Relaxed point defects in C2H2NS (P21/c)

Each is one defect in a periodic cell, named by the atoms that it adds and removes. Nearby atoms may have rearranged, and its site needn't be the most stable one. Unless it was free, the lattice is the bulk crystal's, which may come from another functional.

One interstitial C atom (C49H48N24S24, charge +1, atomic moments summing to 0.6 μB), loosely relaxed in r2SCAN+rVV10:
145
Lattice="-5.9362 0 9.5152 -6.6498 0 -9.4038 0 -14.5765 0" pbc="T T T"
C -5.974 -11.99 -8.012
H -7.269 -7.518 -8
C -7.069 -5.475 -7.715
C -5.951 -14.329 -7.442
N -7.519 -6.734 -7.371
H -7.19 -3.404 -7.075
C -6.844 -11.679 -7.01
C -7.522 -4.416 -6.883
H -7.19 -10.666 -6.843
N -6.829 -14.029 -6.445
S -4.678 -8.63 -6.389
C -8.379 -7.03 -6.361
C -7.284 -12.749 -6.19
N -4.443 -6.028 -5.855
C -8.379 -4.694 -5.867
H -7.041 -0.217 -5.777
N -8.801 -5.965 -5.631
H -4.311 -4.022 -5.341
C -8.151 -12.505 -5.163
H -8.784 -3.938 -5.2
S -4.007 -12.594 -4.967
H -5.059 -6.192 -5.037
H -9.38 -6.134 -4.788
H -5.67 -8.43 -4.416
S -6.879 -1.951 -4.353
S -9.067 -12.097 -4.014
H -6.037 -10.642 -3.853
H -3.876 -14.341 -3.573
N -6.236 -8.603 -3.561
C -2.643 -9.798 -3.452
C -6.526 -9.888 -3.238
S -6.261 -5.966 -3.187
C -3.604 -1.793 -3.234
H -7.791 -14.351 -2.996
C -7.859 -1.827 -3.011
C -6.702 -7.537 -2.853
C -2.552 -7.477 -2.885
N -4.095 -0.541 -2.919
S -10.346 -5.97 -2.772
N -8.242 -0.575 -2.561
H -8.056 -3.927 -2.477
H -3.648 -3.85 -2.527
C -3.422 -10.092 -2.379
C -4.01 -2.842 -2.363
H -3.759 -11.105 -2.196
C -7.348 -10.178 -2.194
C -8.361 -2.913 -2.245
H -7.548 -11.198 -1.895
C -4.952 -0.25 -1.912
N -7.563 -7.847 -1.844
N -3.358 -7.786 -1.834
S -5.535 -13.268 -1.666
C -9.138 -0.306 -1.579
C -7.95 -9.113 -1.464
C -3.812 -9.044 -1.498
C -4.847 -2.561 -1.331
N -1.032 -1.395 -1.293
S -9.582 -13.305 -1.229
H -7.864 -7.058 -1.242
H -3.559 -7.014 -1.168
C -9.222 -2.66 -1.222
N -5.303 -1.296 -1.124
H -0.97 -3.425 -0.865
N -9.623 -1.39 -0.931
H -9.648 -3.44 -0.598
H -5.194 -3.311 -0.627
H -1.65 -1.238 -0.475
H -5.907 -1.121 -0.298
S -9.045 -9.334 -0.225
S -4.767 -9.259 -0.149
H -10.242 -1.234 -0.111
S -0.762 -9.259 -0.045
H -2.364 -13.541 0.08
S -7.689 -5.335 0.227
S -3.478 -5.279 0.23
H -6.547 -13.395 0.359
H -3.025 -11.347 0.449
H -10.865 -13.46 0.512
S -11.997 -5.271 0.489
H -11.507 -11.242 0.827
H -7.172 -11.193 0.776
N -2.952 -13.366 0.922
C -3.382 -12.099 1.147
N -7.138 -13.226 1.192
H -8.976 -7.557 1.196
H -4.727 -7.517 1.213
N -11.505 -13.269 1.302
C -7.571 -11.961 1.432
S -2.788 -1.407 1.432
C -8.687 -5.535 1.546
C -4.5 -5.483 1.531
S -7.041 -1.285 1.602
C -3.307 -14.423 1.705
N -9.192 -6.783 1.849
S -11.338 -1.3 1.832
C -7.554 -14.301 1.914
N -4.969 -6.739 1.856
C -4.203 -11.81 2.195
H -4.604 -3.417 2.196
H -8.693 -3.486 2.275
C -8.446 -11.696 2.438
H -4.552 -10.798 2.365
C -9.072 -4.489 2.431
C -4.945 -4.428 2.375
H -8.797 -10.687 2.621
N -4.12 -14.11 2.755
N -8.427 -14.018 2.918
C -10.04 -7.079 2.869
C -5.836 -7.042 2.858
C -4.607 -12.859 3.06
S -6.396 -8.599 3.108
C -8.901 -12.768 3.253
S -2.241 -8.597 3.348
C -5.786 -4.713 3.403
H -4.342 -0.309 3.41
C -9.91 -4.768 3.462
H -8.673 -0.231 3.546
N -6.208 -5.986 3.63
H -6.174 -3.963 4.085
S -5.596 -12.658 4.397
H -6.823 -6.152 4.45
S -4.181 -2.008 4.851
H -7.583 -8.356 4.984
S -8.545 -1.984 4.958
H -3.593 -8.303 5.092
H -4.576 -10.398 5.239
H -8.252 -10.543 5.345
H -5.504 -14.396 5.821
N -8.165 -8.526 5.827
N -4.199 -8.474 5.917
C -4.75 -9.705 6.055
C -5.233 -1.846 6.136
S -7.932 -5.926 6.357
N -5.73 -0.602 6.461
C -4.389 -7.474 6.815
H -5.318 -3.927 6.774
C -5.673 -2.92 6.956
C -5.501 -10.025 7.139
H -5.927 -11.014 7.252
C -6.601 -0.328 7.466
S -7.174 -13.357 7.736
N -5.196 -7.788 7.864
C -6.532 -2.658 7.978
C -5.758 -9.021 8.114
H -5.346 -7.037 8.567

One interstitial C atom (C49H48N24S24, charge -1, atomic moments summing to 0.6 μB), loosely relaxed in r2SCAN+rVV10:
145
Lattice="-5.9362 0 9.5152 -6.6498 0 -9.4038 0 -14.5765 0" pbc="T T T"
H -7.153 -7.436 -8.301
C -6.036 -12.152 -8.094
C -6.846 -5.415 -7.982
C -5.893 -14.571 -7.659
N -7.362 -6.647 -7.66
H -6.84 -3.346 -7.317
H -7.12 -10.647 -7.183
C -6.897 -11.708 -7.145
C -7.24 -4.339 -7.142
C -8.235 -6.918 -6.651
C -6.834 -0.061 -6.617
S -4.679 -8.621 -6.302
H -6.983 -1.086 -6.295
C -7.546 -12.438 -6.074
C -8.101 -4.591 -6.118
N -7.507 -13.764 -5.864
N -8.578 -5.841 -5.89
N -4.463 -6.014 -5.793
H -8.449 -3.824 -5.435
H -4.371 -3.998 -5.315
H -9.182 -6.006 -5.064
S -8.506 -11.553 -5.006
H -5.079 -6.183 -4.972
S -4.123 -12.667 -4.882
H -5.74 -8.503 -4.348
S -6.495 -2.301 -4.268
H -6.246 -10.712 -3.825
H -7.898 -14.55 -3.697
N -6.326 -8.666 -3.507
H -3.901 -14.355 -3.424
C -2.661 -9.861 -3.353
C -6.693 -9.941 -3.21
S -6.246 -6.025 -3.124
S -10.327 -5.931 -3.137
C -7.666 -1.963 -3.14
C -3.58 -1.789 -3.024
N -8.163 -0.673 -2.985
C -6.751 -7.586 -2.8
C -2.559 -7.532 -2.81
N -4.087 -0.538 -2.74
H -7.847 -3.977 -2.359
C -3.488 -10.129 -2.308
H -3.559 -3.823 -2.26
C -8.184 -2.954 -2.265
C -7.545 -10.197 -2.177
H -3.847 -11.136 -2.127
C -3.944 -2.822 -2.118
H -7.858 -11.212 -1.966
C -9.038 -0.296 -2.002
S -9.588 -13.315 -1.773
N -7.615 -7.862 -1.791
N -3.406 -7.819 -1.786
C -4.962 -0.241 -1.742
S -1.383 -13.157 -1.602
S -5.557 -13.275 -1.509
C -3.887 -9.066 -1.451
C -8.051 -9.12 -1.416
C -9.061 -2.582 -1.302
H -7.871 -7.07 -1.177
N -9.448 -1.293 -1.177
H -3.618 -7.039 -1.136
C -4.812 -2.54 -1.114
N -5.315 -1.289 -0.953
N -1.097 -1.161 -1.01
H -9.491 -3.268 -0.578
H -5.158 -3.282 -0.401
H -0.9 -3.146 -0.437
H -10.067 -1.067 -0.36
S -0.621 -9.197 -0.283
H -1.703 -0.994 -0.185
S -9.11 -9.277 -0.13
S -4.891 -9.246 -0.135
H -5.932 -1.121 -0.135
S -11.759 -5.26 0.219
H -2.492 -13.422 0.335
S -7.686 -5.338 0.307
S -3.491 -5.319 0.31
H -10.853 -13.501 0.397
H -6.782 -13.522 0.361
H -7.58 -11.363 0.642
H -3.217 -11.255 0.639
H -11.591 -11.423 0.709
N -3.116 -13.26 1.146
N -11.474 -13.401 1.205
N -7.397 -13.361 1.179
C -3.59 -12.002 1.33
H -8.969 -7.557 1.282
H -4.773 -7.529 1.286
C -7.895 -12.109 1.364
S -11.057 -1.437 1.405
C -8.692 -5.533 1.624
C -4.505 -5.505 1.621
S -2.981 -1.298 1.625
S -7.069 -1.36 1.763
C -3.487 -14.309 1.924
N -9.183 -6.782 1.938
N -4.996 -6.751 1.936
C -7.703 -14.408 1.989
C -4.464 -11.72 2.329
H -8.748 -3.466 2.305
H -4.539 -3.441 2.316
C -8.729 -11.832 2.397
H -9.126 -10.835 2.54
H -4.84 -10.716 2.475
C -9.098 -4.476 2.482
C -4.908 -4.446 2.48
N -4.325 -13.997 2.948
C -10.043 -7.074 2.95
C -5.862 -7.041 2.942
N -8.56 -14.116 3.004
S -2.136 -8.462 3.045
C -4.848 -12.754 3.224
S -6.427 -8.589 3.204
C -9.083 -12.874 3.3
C -9.945 -4.751 3.508
C -5.759 -4.72 3.503
H -4.539 -0.189 3.613
N -6.224 -5.98 3.71
H -8.75 -0.307 3.673
H -6.11 -3.965 4.199
S -5.881 -12.542 4.52
H -6.831 -6.148 4.536
H -3.271 -8.39 4.95
S -4.422 -1.91 5.021
H -7.553 -8.433 5.1
S -8.54 -2.015 5.158
H -4.01 -10.574 5.305
H -8.25 -10.62 5.468
N -3.875 -8.555 5.781
N -8.151 -8.597 5.933
H -5.691 -14.244 5.983
C -4.348 -9.812 5.999
S -7.935 -5.983 6.432
C -5.378 -1.68 6.369
C -4.228 -7.487 6.545
N -5.878 -0.429 6.662
C -5.183 -10.072 7.037
H -5.333 -3.708 7.146
H -5.549 -11.076 7.216
C -5.725 -2.708 7.286
N -5.077 -7.77 7.569
C -6.719 -0.122 7.687
C -5.568 -9.015 7.904
H -5.282 -6.988 8.219
C -6.534 -2.414 8.337

One interstitial H atom (C48H49N24S24, charge +1), loosely relaxed in r2SCAN+rVV10:
145
Lattice="-5.9362 0 9.5152 -6.6498 0 -9.4038 0 -14.5765 0" pbc="T T T"
H -7.162 -7.497 -8.093
C -5.926 -11.961 -7.991
C -6.995 -5.452 -7.8
C -5.937 -14.317 -7.608
N -7.435 -6.715 -7.466
H -7.225 -3.37 -7.226
C -6.789 -11.723 -6.966
C -7.517 -4.39 -7.005
H -7.112 -10.714 -6.738
N -6.848 -14.057 -6.633
S -4.617 -8.588 -6.473
C -8.326 -7.023 -6.484
C -7.256 -12.816 -6.189
H -7.253 -0.293 -6.186
C -8.41 -4.679 -6.023
N -4.289 -6.02 -5.868
N -8.785 -5.96 -5.77
H -8.907 -3.929 -5.408
H -4.062 -4.041 -5.285
H -4.894 -6.189 -5.046
S -4.067 -12.594 -4.937
H -9.39 -6.133 -4.943
S -8.225 -12.7 -4.838
H -5.693 -8.343 -4.544
S -6.775 -2.033 -4.313
H -6.317 -10.533 -4.175
H -6.717 -3.377 -4.222
N -6.287 -8.511 -3.709
H -3.902 -14.306 -3.499
C -6.71 -9.786 -3.49
H -8.051 -14.395 -3.412
C -2.619 -9.856 -3.395
S -6.127 -5.895 -3.209
C -3.614 -1.752 -3.149
S -10.38 -5.936 -2.966
C -7.853 -1.848 -2.982
C -6.679 -7.46 -2.947
C -2.54 -7.538 -2.831
N -4.109 -0.502 -2.837
N -8.274 -0.588 -2.735
C -7.55 -10.075 -2.464
C -3.458 -10.143 -2.366
H -3.63 -3.809 -2.429
H -7.883 -11.089 -2.284
H -7.953 -3.917 -2.319
C -4.001 -2.803 -2.27
H -3.813 -11.152 -2.199
C -8.289 -2.895 -2.171
N -7.528 -7.765 -1.933
N -3.394 -7.835 -1.816
C -4.959 -0.205 -1.816
C -9.153 -0.248 -1.735
S -5.555 -13.24 -1.581
C -7.983 -9.028 -1.606
S -9.662 -13.267 -1.505
S -1.296 -13.313 -1.533
C -3.874 -9.09 -1.505
H -7.76 -6.992 -1.281
H -3.615 -7.061 -1.162
C -9.158 -2.574 -1.158
C -4.828 -2.52 -1.227
N -1.184 -1.365 -1.101
N -9.558 -1.307 -0.969
N -5.294 -1.259 -1.023
H -1.158 -3.396 -0.682
H -9.563 -3.315 -0.47
H -5.159 -3.27 -0.515
S -8.973 -9.248 -0.284
H -1.781 -1.197 -0.271
S -4.889 -9.291 -0.196
H -10.196 -1.118 -0.156
H -5.895 -1.087 -0.191
S -0.679 -9.234 -0.138
S -7.601 -5.277 0.175
S -3.523 -5.321 0.237
H -2.484 -13.49 0.338
H -10.805 -13.359 0.43
H -6.629 -13.392 0.37
S -11.876 -5.241 0.444
H -3.202 -11.3 0.669
H -7.302 -11.201 0.753
H -11.457 -11.17 0.899
H -8.903 -7.512 1.112
N -3.095 -13.318 1.16
N -11.431 -13.221 1.242
N -7.234 -13.228 1.196
H -4.769 -7.557 1.229
C -3.546 -12.051 1.373
C -7.677 -11.964 1.429
C -8.578 -5.503 1.508
C -4.519 -5.527 1.559
S -11.366 -1.302 1.606
S -7.063 -1.269 1.663
S -2.852 -1.344 1.704
N -9.094 -6.749 1.79
C -3.437 -14.367 1.949
C -7.616 -14.293 1.948
N -4.986 -6.782 1.884
H -4.59 -3.461 2.243
H -8.525 -3.472 2.291
C -4.374 -11.77 2.413
C -8.538 -11.696 2.448
C -8.919 -4.472 2.427
C -4.931 -4.474 2.422
H -4.731 -10.761 2.582
H -8.893 -10.688 2.626
C -9.933 -7.056 2.816
C -5.823 -7.087 2.913
N -4.287 -14.072 2.965
N -8.483 -14.016 2.956
S -6.373 -8.639 3.182
S -2.172 -8.588 3.212
C -8.966 -12.766 3.28
C -4.773 -12.821 3.286
C -9.729 -4.77 3.474
C -5.748 -4.762 3.47
H -4.497 -0.27 3.621
H -8.708 -0.22 3.598
N -6.174 -6.032 3.697
H -6.103 -4.014 4.172
H -6.767 -6.202 4.531
S -5.76 -12.624 4.614
S -8.576 -1.955 5.03
S -4.334 -2.008 5.047
H -7.506 -8.421 5.078
H -3.371 -8.37 5.08
H -8.19 -10.604 5.423
H -4.117 -10.543 5.395
N -8.114 -8.589 5.903
N -3.971 -8.537 5.909
H -5.611 -14.37 6.034
C -4.438 -9.797 6.114
C -5.376 -1.832 6.343
S -7.914 -5.983 6.426
C -4.298 -7.487 6.706
N -5.845 -0.579 6.672
H -5.487 -3.914 6.971
C -5.26 -10.079 7.158
C -5.828 -2.902 7.159
H -5.637 -11.081 7.318
N -5.129 -7.783 7.739
C -6.714 -0.294 7.68
C -5.631 -9.031 8.047
C -6.694 -2.631 8.172
H -5.333 -7.011 8.397

One interstitial H atom (C48H49N24S24, charge -1), loosely relaxed in r2SCAN+rVV10:
145
Lattice="-5.9362 0 9.5152 -6.6498 0 -9.4038 0 -14.5765 0" pbc="T T T"
C -5.874 -12.026 -8.058
H -7.151 -7.565 -8.083
C -7.096 -5.509 -7.89
C -5.857 -14.363 -7.554
N -7.443 -6.78 -7.478
H -7.392 -3.429 -7.37
C -7.651 -4.451 -7.128
C -6.713 -11.75 -7.025
H -7.046 -10.737 -6.835
N -6.695 -14.066 -6.525
C -8.32 -7.088 -6.485
C -7.151 -12.81 -6.187
S -4.644 -8.664 -6.16
C -8.498 -4.733 -6.102
H -6.94 -0.275 -5.894
N -8.806 -6.025 -5.802
N -4.598 -6.033 -5.738
H -8.965 -3.981 -5.476
H -4.623 -4.001 -5.316
H -9.407 -6.194 -4.976
S -8.158 -12.62 -4.87
S -3.986 -12.595 -4.892
H -5.187 -6.209 -4.901
S -6.848 -2.055 -4.487
H -5.794 -8.457 -4.276
H -6.463 -10.642 -3.918
H -8.054 -14.385 -3.463
H -3.924 -14.362 -3.509
N -6.398 -8.625 -3.449
C -6.837 -9.89 -3.232
C -7.824 -1.844 -3.153
C -3.661 -1.819 -3.202
S -10.397 -5.956 -2.977
S -6.252 -6.012 -2.978
C -2.446 -7.456 -2.941
N -4.136 -0.568 -2.862
N -8.283 -0.586 -2.817
C -6.781 -7.564 -2.689
C -3.308 -10.082 -2.496
H -7.908 -3.908 -2.474
H -3.664 -3.882 -2.495
H -3.647 -11.097 -2.337
C -8.25 -2.896 -2.298
C -4.037 -2.878 -2.334
C -7.692 -10.172 -2.215
H -8.046 -11.181 -2.047
N -3.293 -7.78 -1.926
C -9.146 -0.289 -1.81
C -4.957 -0.281 -1.82
N -7.633 -7.866 -1.671
C -3.744 -9.045 -1.627
S -9.69 -13.308 -1.532
S -5.49 -13.298 -1.529
S -1.311 -13.269 -1.55
C -8.117 -9.119 -1.361
C -9.098 -2.614 -1.275
C -4.844 -2.608 -1.272
H -3.517 -7.001 -1.249
N -9.533 -1.346 -1.051
N -1.203 -1.331 -1.137
H -7.866 -7.087 -1.026
N -5.297 -1.344 -1.042
H -1.193 -3.375 -0.753
H -9.472 -3.37 -0.591
H -5.149 -3.369 -0.558
S -4.751 -9.294 -0.32
H -1.798 -1.164 -0.304
S -0.66 -9.304 -0.165
H -10.144 -1.175 -0.231
H -5.889 -1.176 -0.207
S -9.142 -9.318 -0.059
S -3.368 -5.322 0.063
H -2.445 -13.374 0.343
S -11.971 -5.306 0.348
H -10.805 -13.469 0.38
H -6.622 -13.45 0.364
S -7.837 -5.301 0.361
H -3.163 -11.184 0.706
H -11.427 -11.268 0.781
H -7.248 -11.245 0.77
H -4.725 -7.465 1.071
N -11.395 -13.298 1.216
N -7.222 -13.277 1.195
N -3.046 -13.205 1.172
C -7.637 -12.006 1.439
C -3.505 -11.946 1.399
H -8.968 -7.567 1.425
C -4.459 -5.402 1.397
S -7.101 -1.326 1.647
N -4.95 -6.694 1.704
C -8.839 -5.519 1.671
S -11.307 -1.353 1.651
S -2.827 -1.237 1.667
C -7.617 -14.343 1.943
C -3.398 -14.27 1.939
N -9.25 -6.784 2.038
H -4.47 -3.37 1.974
C -4.853 -4.364 2.168
H -9.023 -3.444 2.29
C -4.353 -11.68 2.429
C -8.476 -11.729 2.472
C -9.322 -4.464 2.494
H -4.721 -10.673 2.602
H -8.802 -10.714 2.666
C -5.779 -6.948 2.733
N -8.467 -14.047 2.962
N -4.258 -13.989 2.954
C -10.103 -7.093 3.047
H -6.804 -3.989 2.996
S -6.301 -8.534 3.061
C -8.919 -12.79 3.306
C -4.752 -12.744 3.282
S -2.077 -8.67 3.284
C -5.869 -4.518 3.251
N -6.172 -5.926 3.491
C -10.15 -4.751 3.531
H -8.702 -0.255 3.603
H -4.466 -0.193 3.605
H -5.524 -4.077 4.195
H -6.732 -6.13 4.322
S -5.764 -12.572 4.597
H -7.387 -8.315 4.953
S -8.619 -2.008 4.976
S -4.334 -1.925 5.022
H -3.343 -8.387 5.066
H -8.027 -10.507 5.29
H -4.04 -10.562 5.386
N -7.982 -8.5 5.795
N -3.951 -8.555 5.893
H -5.623 -14.313 6.024
C -8.407 -9.773 5.994
C -4.392 -9.822 6.097
S -7.872 -5.892 6.302
C -5.391 -1.776 6.304
N -5.87 -0.529 6.645
C -4.307 -7.506 6.682
H -5.514 -3.865 6.906
C -5.217 -10.118 7.135
C -5.848 -2.855 7.106
H -5.569 -11.129 7.298
N -5.149 -7.821 7.705
C -6.734 -0.255 7.655
C -5.619 -9.078 8.018
C -6.717 -2.6 8.12
H -5.372 -7.05 8.366

One interstitial N atom (C48H48N25S24, charge +1), loosely relaxed in r2SCAN+rVV10:
145
Lattice="-5.9362 0 9.5152 -6.6498 0 -9.4038 0 -14.5765 0" pbc="T T T"
H -7.186 -7.448 -8.246
C -5.911 -11.958 -8.069
C -7.001 -5.404 -7.962
C -5.934 -14.296 -7.566
N -7.432 -6.667 -7.608
H -7.135 -3.332 -7.31
C -7.451 -4.351 -7.119
C -6.749 -11.666 -7.039
H -7.052 -10.645 -6.839
N -6.79 -13.985 -6.554
C -8.258 -6.974 -6.578
S -4.602 -8.614 -6.27
C -7.242 -12.725 -6.23
C -8.262 -4.641 -6.068
H -7.041 -0.188 -5.916
N -4.5 -5.983 -5.836
N -8.645 -5.921 -5.816
H -8.641 -3.89 -5.382
H -4.49 -3.949 -5.423
S -8.313 -12.522 -4.962
H -5.092 -6.153 -5.001
H -9.226 -6.102 -4.974
S -4.023 -12.695 -4.863
S -6.895 -1.935 -4.497
H -5.751 -8.441 -4.407
H -9.788 -8.4 -4.292
H -6.425 -10.634 -4.034
N -6.325 -8.616 -3.556
H -3.929 -14.486 -3.468
H -8.197 -14.296 -3.531
C -6.761 -9.883 -3.326
N -2.425 -8.897 -3.283
C -7.91 -1.741 -3.187
S -6.176 -5.993 -3.073
S -10.326 -5.933 -3.075
C -3.648 -1.935 -3.135
C -2.743 -10.171 -3.01
N -8.41 -0.494 -2.878
C -6.68 -7.554 -2.779
S -2.301 -6.281 -2.792
N -4.153 -0.692 -2.826
C -2.808 -7.829 -2.515
H -7.947 -3.799 -2.479
H -3.684 -3.995 -2.433
C -7.577 -10.166 -2.274
C -4.059 -2.992 -2.278
C -8.309 -2.791 -2.313
H -7.945 -11.172 -2.111
C -3.52 -10.49 -1.919
C -5.055 -0.414 -1.846
C -9.228 -0.19 -1.837
H -3.814 -11.516 -1.721
N -7.479 -7.862 -1.72
S -5.652 -13.453 -1.6
S -9.774 -13.208 -1.565
N -3.633 -8.157 -1.465
C -7.974 -9.111 -1.404
C -4.946 -2.731 -1.28
C -9.125 -2.507 -1.265
C -3.952 -9.433 -1.118
H -7.715 -7.077 -1.079
N -5.432 -1.479 -1.09
N -9.561 -1.238 -1.041
H -3.837 -7.371 -0.799
H -0.69 -3.088 -0.805
H -5.311 -3.491 -0.595
H -9.466 -3.255 -0.556
H -1.53 -0.919 -0.54
H -6.043 -1.309 -0.27
S -0.598 -9.206 -0.213
H -10.161 -1.07 -0.21
S -8.971 -9.299 -0.082
H -2.267 -13.139 0.045
S -11.944 -5.206 0.228
H -6.792 -13.613 0.3
S -4.889 -9.593 0.325
S -7.714 -5.308 0.263
H -10.875 -13.413 0.361
S -3.799 -5.573 0.484
H -7.572 -11.445 0.586
N -4.654 -11.259 0.732
H -11.436 -11.205 0.781
N -2.861 -12.951 0.872
H -2.45 -10.883 0.91
N -7.38 -13.434 1.137
C -3.23 -11.619 1.125
N -11.475 -13.238 1.19
S -2.927 -1.006 1.222
C -7.857 -12.179 1.33
H -8.945 -7.538 1.281
C -3.382 -14.012 1.516
C -8.736 -5.496 1.566
S -7.102 -1.441 1.709
S -11.352 -1.281 1.667
H -4.678 -7.728 1.89
N -9.192 -6.753 1.912
C -4.744 -5.678 1.855
C -7.676 -14.472 1.964
C -4.21 -11.37 2.187
H -8.858 -3.42 2.202
N -5.096 -6.918 2.342
H -4.977 -3.569 2.337
C -8.651 -11.879 2.391
C -9.191 -4.434 2.394
N -4.307 -13.759 2.512
H -9.022 -10.873 2.544
C -5.246 -4.582 2.605
H -4.166 -10.442 2.75
C -4.716 -12.54 2.943
C -10.036 -7.048 2.935
N -8.481 -14.157 3.016
S -2.105 -8.547 3.131
H -4.549 -0.002 3.101
C -8.994 -12.91 3.307
C -5.988 -7.189 3.335
C -10.034 -4.709 3.424
S -6.408 -8.766 3.686
C -6.084 -4.822 3.65
H -8.676 -0.35 3.685
N -6.468 -6.091 3.972
S -5.683 -12.342 4.258
H -6.522 -4.033 4.257
S -4.344 -1.796 4.589
H -7.086 -6.247 4.786
S -8.564 -2.119 5.073
H -7.743 -8.701 5.412
H -3.738 -10.601 5.536
H -5.626 -14.174 5.59
H -8.296 -10.925 5.823
N -3.738 -8.568 5.94
C -5.269 -1.603 5.961
C -4.16 -9.836 6.182
N -5.801 -0.363 6.258
C -4.174 -7.492 6.649
H -5.175 -3.631 6.747
C -5.575 -2.635 6.893
C -5.037 -10.102 7.187
C -6.6 -0.066 7.314
H -5.372 -11.114 7.382
S -7.196 -13.102 7.565
N -5.049 -7.781 7.65
C -5.507 -9.032 7.995
C -6.365 -2.35 7.96
N -6.862 -1.099 8.153
H -5.315 -6.989 8.269

One interstitial N atom (C48H48N25S24, charge -1), loosely relaxed in r2SCAN+rVV10:
145
Lattice="-5.9362 0 9.5152 -6.6498 0 -9.4038 0 -14.5765 0" pbc="T T T"
H -7.204 -7.544 -8.202
C -5.997 -12.074 -8.128
C -6.922 -5.52 -7.867
C -5.892 -14.391 -7.557
N -7.416 -6.766 -7.548
H -6.965 -3.455 -7.183
C -6.844 -11.797 -7.104
C -7.326 -4.461 -7.008
H -7.22 -10.794 -6.947
N -6.743 -14.094 -6.54
C -8.279 -7.054 -6.536
S -4.707 -8.603 -6.3
C -7.244 -12.846 -6.231
C -8.174 -4.729 -5.981
H -6.965 -0.291 -5.893
N -8.633 -5.99 -5.766
N -4.516 -5.993 -5.814
H -4.432 -3.973 -5.353
H -8.533 -3.97 -5.292
H -5.12 -6.159 -4.986
S -8.255 -12.645 -4.924
H -9.244 -6.158 -4.942
S -4.16 -12.69 -4.658
H -5.805 -8.461 -4.383
S -6.718 -1.98 -4.365
H -6.514 -10.649 -4.033
N -6.401 -8.63 -3.551
H -8.081 -14.333 -3.485
H -3.837 -14.345 -3.411
C -6.86 -9.892 -3.335
S -10.38 -6.014 -3.063
C -2.455 -7.393 -3.017
S -6.188 -6.017 -3.05
C -7.713 -1.75 -3.043
C -3.69 -1.819 -2.946
C -6.748 -7.569 -2.778
N -8.241 -0.504 -2.78
N -4.058 -0.509 -2.688
C -3.271 -10.013 -2.478
H -3.567 -11.033 -2.278
C -7.704 -10.16 -2.305
H -7.682 -3.779 -2.264
H -8.079 -11.163 -2.137
H -3.898 -3.802 -2.099
C -8.072 -2.778 -2.131
N -3.275 -7.703 -1.979
C -4.151 -2.757 -1.98
N -7.6 -7.856 -1.759
C -9.118 -0.2 -1.779
S -9.764 -13.254 -1.593
S -1.259 -13.303 -1.649
S -5.217 -12.987 -1.557
C -3.718 -8.961 -1.631
C -4.787 -0.1 -1.646
C -8.108 -9.1 -1.447
H -3.507 -6.929 -1.331
H -7.816 -7.077 -1.11
C -8.926 -2.487 -1.114
N -1.081 -1.323 -1.098
N -9.431 -1.24 -0.96
C -4.871 -2.333 -0.909
N -5.198 -1.012 -0.754
H -1.016 -3.326 -0.587
H -9.254 -3.223 -0.388
S -4.716 -9.163 -0.317
S -9.139 -9.274 -0.152
S -0.682 -9.28 -0.218
H -1.66 -1.144 -0.248
H -5.248 -2.996 -0.139
H -10.049 -1.074 -0.143
N -5.32 -12.628 0.038
H -5.809 -0.773 0.064
H -2.528 -13.617 0.228
S -3.327 -5.255 0.175
H -3.557 -11.546 0.341
S -11.853 -5.335 0.328
S -7.684 -5.348 0.318
H -10.869 -13.498 0.354
H -6.162 -13.029 0.531
H -11.582 -11.326 0.685
H -7.751 -11.373 0.828
C -4.109 -12.337 0.856
N -3.225 -13.482 0.968
H -4.664 -7.449 1.11
N -7.567 -13.38 1.24
N -11.476 -13.338 1.179
H -8.976 -7.555 1.301
C -8.045 -12.157 1.523
C -4.366 -5.432 1.469
C -8.709 -5.527 1.624
S -11.263 -1.366 1.696
S -2.662 -1.398 1.727
C -3.441 -14.469 1.849
N -4.885 -6.673 1.765
S -7.19 -1.362 1.833
N -9.201 -6.774 1.946
C -7.829 -14.383 2.081
C -4.6 -11.936 2.196
H -4.374 -3.375 2.182
H -4.956 -10.926 2.347
C -4.771 -4.374 2.327
H -8.765 -3.456 2.295
C -9.132 -4.463 2.467
C -8.834 -11.863 2.603
N -4.315 -14.198 2.836
H -9.206 -10.863 2.786
C -5.772 -6.957 2.756
C -10.075 -7.058 2.948
S -6.366 -8.5 2.989
C -4.814 -12.907 3.126
S -2.203 -8.601 3.122
N -8.633 -14.142 3.167
C -5.647 -4.64 3.332
C -9.147 -12.913 3.483
N -6.123 -5.896 3.532
C -9.996 -4.732 3.481
H -4.45 -0.345 3.55
H -8.783 -0.342 3.826
H -6.004 -3.881 4.021
H -6.755 -6.048 4.341
S -5.659 -12.724 4.615
H -7.437 -8.278 4.882
H -3.403 -8.45 4.972
S -4.225 -2.087 5.075
S -8.682 -2.149 5.247
H -4.177 -10.64 5.297
H -8.022 -10.487 5.3
N -8.009 -8.45 5.734
N -4.002 -8.617 5.803
H -5.557 -14.4 5.932
C -4.472 -9.877 6.014
C -8.403 -9.73 5.982
S -7.918 -5.816 6.205
C -5.284 -1.856 6.344
C -4.315 -7.56 6.597
N -5.786 -0.601 6.612
C -5.287 -10.144 7.069
H -5.369 -3.907 7.061
H -5.662 -11.148 7.227
C -5.723 -2.895 7.212
N -5.151 -7.845 7.63
C -6.641 -0.282 7.62
C -5.647 -9.093 7.954
C -6.576 -2.591 8.224
H -5.335 -7.073 8.297
